Relaxed structures from a DFT study of the etch step (*Ge)(*Si)(*SiF)SiF + HF(g) → (*Si)(*SiF)SiF2 + *GeH (HF breaking the Si-Ge back bond; Ge in place of one of the site's Si neighbours) on Si(100)-(2×1), with one F on each dimer atom

They can include metastable forms, forms that only their symmetry keeps from distorting, and reference structures, such as a clean host or a free molecule. Many lattices were held, and may come from another functional. Learned potentials proposed many of the starting structures, and made any amorphous part.

A slab (9 F, 1 Ge, 17 H and 55 Si atoms), relaxed in r2SCAN+rVV10 with the first 32 atoms held:
82
Lattice="10.8715 0 0 0 10.8715 0 0 0 25" pbc="T T F"
H 0.806 0.806 6.004
H 6.24 0.804 6
H 1.912 1.912 6.004
H 7.35 1.914 6
H 3.523 3.523 6.004
H 8.957 3.522 6
H 4.63 4.63 6.004
H 10.068 4.632 6
H 0.804 6.24 6
H 6.241 6.241 6.004
H 1.914 7.35 6
H 7.348 7.348 6.004
H 3.522 8.957 6
H 8.959 8.959 6.004
H 4.632 10.068 6
H 10.066 10.066 6.004
Si 0 0 6.927
Si 5.436 0 6.927
Si 2.718 2.718 6.927
Si 8.154 2.718 6.927
Si 0 5.436 6.927
Si 5.436 5.436 6.927
Si 2.718 8.154 6.927
Si 8.154 8.154 6.927
Si 4.077 1.359 8.286
Si 9.513 1.359 8.286
Si 1.359 4.077 8.286
Si 6.795 4.077 8.286
Si 4.077 6.795 8.286
Si 9.513 6.795 8.286
Si 1.359 9.513 8.286
Si 6.795 9.513 8.286
Si 8.134 0.021 9.641
Si 5.456 2.699 9.642
Si 10.854 2.737 9.642
Si 8.172 5.416 9.64
Si 2.699 5.454 9.643
Si 0.02 8.134 9.64
Si 5.414 8.174 9.641
Si 2.736 10.852 9.642
Si 1.363 1.36 10.932
Si 4.076 4.074 10.933
Si 6.794 6.796 10.926
Si 9.513 9.515 10.925
Si 6.795 1.36 11.068
Si 9.514 4.081 11.063
Si 1.358 6.793 11.065
Si 4.074 9.512 11.068
Si 8.15 8.16 12.248
Si 2.72 2.717 12.259
Si 5.439 5.436 12.255
Si 0.004 10.868 12.255
Si 5.432 0.001 12.459
Si 8.162 2.719 12.455
Si 10.857 5.45 12.453
Si 2.716 8.149 12.46
Si 9.566 1.296 13.72
Si 4.019 1.414 13.725
Si 6.743 4.126 13.723
Si 4.137 6.739 13.726
Si 9.454 6.863 13.715
Si 6.846 9.458 13.72
Si 1.302 9.559 13.729
Ge 1.397 4.032 13.781
Si 2.221 0.486 14.932
Si 4.943 3.214 14.931
Si 7.647 5.948 14.898
Si 5.937 7.656 14.925
Si 10.358 8.662 14.929
Si 8.649 10.37 14.919
Si 0.487 2.169 14.962
Si 3.257 4.946 14.964
F 10.73 5.361 16.093
F 2.627 0.089 16.432
F 5.35 2.816 16.433
F 8.086 5.563 16.42
F 5.562 8.035 16.438
F 10.716 8.301 16.45
F 8.261 10.761 16.426
F 0.082 2.485 16.481
F 2.925 5.34 16.479
H 9.946 5.36 16.598

A slab (9 F, 1 Ge, 17 H and 55 Si atoms), relaxed in r2SCAN+rVV10 with the first 32 atoms held:
82
Lattice="10.8715 0 0 0 10.8715 0 0 0 25" pbc="T T F"
H 0.806 0.806 6.004
H 6.24 0.804 6
H 1.912 1.912 6.004
H 7.35 1.914 6
H 3.523 3.523 6.004
H 8.957 3.522 6
H 4.63 4.63 6.004
H 10.068 4.632 6
H 0.804 6.24 6
H 6.241 6.241 6.004
H 1.914 7.35 6
H 7.348 7.348 6.004
H 3.522 8.957 6
H 8.959 8.959 6.004
H 4.632 10.068 6
H 10.066 10.066 6.004
Si 0 0 6.927
Si 5.436 0 6.927
Si 2.718 2.718 6.927
Si 8.154 2.718 6.927
Si 0 5.436 6.927
Si 5.436 5.436 6.927
Si 2.718 8.154 6.927
Si 8.154 8.154 6.927
Si 4.077 1.359 8.286
Si 9.513 1.359 8.286
Si 1.359 4.077 8.286
Si 6.795 4.077 8.286
Si 4.077 6.795 8.286
Si 9.513 6.795 8.286
Si 1.359 9.513 8.286
Si 6.795 9.513 8.286
Si 8.134 0.019 9.644
Si 5.458 2.698 9.639
Si 10.853 2.738 9.642
Si 8.17 5.418 9.64
Si 2.696 5.456 9.643
Si 0.018 8.137 9.641
Si 5.416 8.173 9.643
Si 2.738 10.849 9.64
Si 1.362 1.357 10.925
Si 4.081 4.076 10.923
Si 6.796 6.798 10.932
Si 9.511 9.511 10.933
Si 6.795 1.36 11.069
Si 9.512 4.082 11.062
Si 1.355 6.799 11.066
Si 4.075 9.51 11.069
Si 2.731 2.708 12.241
Si 0.004 0 12.255
Si 5.433 5.437 12.254
Si 8.155 8.152 12.266
Si 5.434 -0.001 12.46
Si 8.156 2.724 12.454
Si 10.847 5.461 12.451
Si 2.714 8.152 12.462
Si 9.558 1.297 13.721
Si 4.019 1.414 13.723
Ge 1.411 4.04 13.738
Si 6.741 4.136 13.718
Si 4.135 6.743 13.728
Si 9.447 6.852 13.75
Si 6.847 9.458 13.725
Si 1.298 9.564 13.729
Si 2.217 0.492 14.933
Si 0.495 2.188 14.919
Si 4.947 3.214 14.924
Si 7.636 5.938 14.939
Si 5.935 7.656 14.928
Si 10.364 8.66 14.941
Si 8.65 10.367 14.927
Si 3.258 4.94 14.952
F 10.793 5.317 16.091
F 2.611 0.111 16.441
F 0.099 2.636 16.433
F 5.345 2.815 16.427
F 5.541 8.045 16.434
F 8.268 10.773 16.432
F 2.904 5.302 16.473
F 7.958 5.532 16.457
F 10.754 8.319 16.457
H 10.746 4.541 16.605

A slab (9 F, 1 Ge, 17 H and 55 Si atoms), relaxed in r2SCAN+rVV10 with the first 32 atoms held:
82
Lattice="10.8715 0 0 0 10.8715 0 0 0 25" pbc="T T F"
H 0.806 0.806 6.004
H 6.24 0.804 6
H 1.912 1.912 6.004
H 7.35 1.914 6
H 3.523 3.523 6.004
H 8.958 3.522 6
H 4.63 4.63 6.004
H 10.068 4.632 6
H 0.804 6.24 6
H 6.241 6.241 6.004
H 7.348 7.348 6.004
H 1.914 7.35 6
H 3.522 8.958 6
H 8.959 8.959 6.004
H 4.632 10.068 6
H 10.066 10.066 6.004
Si 0 0 6.927
Si 5.436 0 6.927
Si 2.718 2.718 6.927
Si 8.154 2.718 6.927
Si 0 5.436 6.927
Si 5.436 5.436 6.927
Si 2.718 8.154 6.927
Si 8.154 8.154 6.927
Si 4.077 1.359 8.286
Si 9.513 1.359 8.286
Si 1.359 4.077 8.286
Si 6.795 4.077 8.286
Si 4.077 6.795 8.286
Si 9.513 6.795 8.286
Si 1.359 9.513 8.286
Si 6.795 9.513 8.286
Si 8.135 0.024 9.642
Si 5.456 2.709 9.644
Si 10.857 2.732 9.634
Si 8.146 5.428 9.631
Si 2.703 5.457 9.644
Si 0.033 8.136 9.64
Si 2.746 10.83 9.648
Si 5.415 8.169 9.65
Si 1.368 1.345 10.916
Si 4.09 4.096 10.941
Si 9.526 9.518 10.916
Si 9.48 4.071 11.013
Si 6.776 6.79 10.954
Si 6.793 1.367 11.066
Si 1.371 6.796 11.073
Si 4.074 9.481 11.101
Si 2.731 2.71 12.22
Si 8.157 8.172 12.233
Si 5.431 5.432 12.322
Si 0.019 10.864 12.256
Si 8.172 2.723 12.448
Si 10.794 5.458 12.37
Si 5.427 0.016 12.454
Si 2.733 8.102 12.536
Ge 1.293 3.984 13.622
Si 9.591 1.308 13.716
Si 4.008 1.437 13.717
Si 6.794 4.137 13.744
Si 9.459 6.874 13.695
Si 6.895 9.514 13.684
Si 1.317 9.569 13.742
Si 4.203 6.739 13.867
H 2.259 4.959 14.317
Si 2.225 0.508 14.944
Si 7.69 5.977 14.941
Si 6.035 7.751 14.932
Si 10.373 8.663 14.92
Si 8.679 10.39 14.917
Si 0.491 2.195 14.967
Si 5.094 3.089 14.992
Si 3.988 5.114 15.63
F 5.67 2.417 16.333
F 2.636 0.123 16.444
F 8.137 5.589 16.428
F 5.676 8.262 16.408
F 10.745 8.252 16.425
F 8.28 10.775 16.42
F 0.096 2.599 16.462
F 2.687 5.051 16.545
F 5.115 5.592 16.677
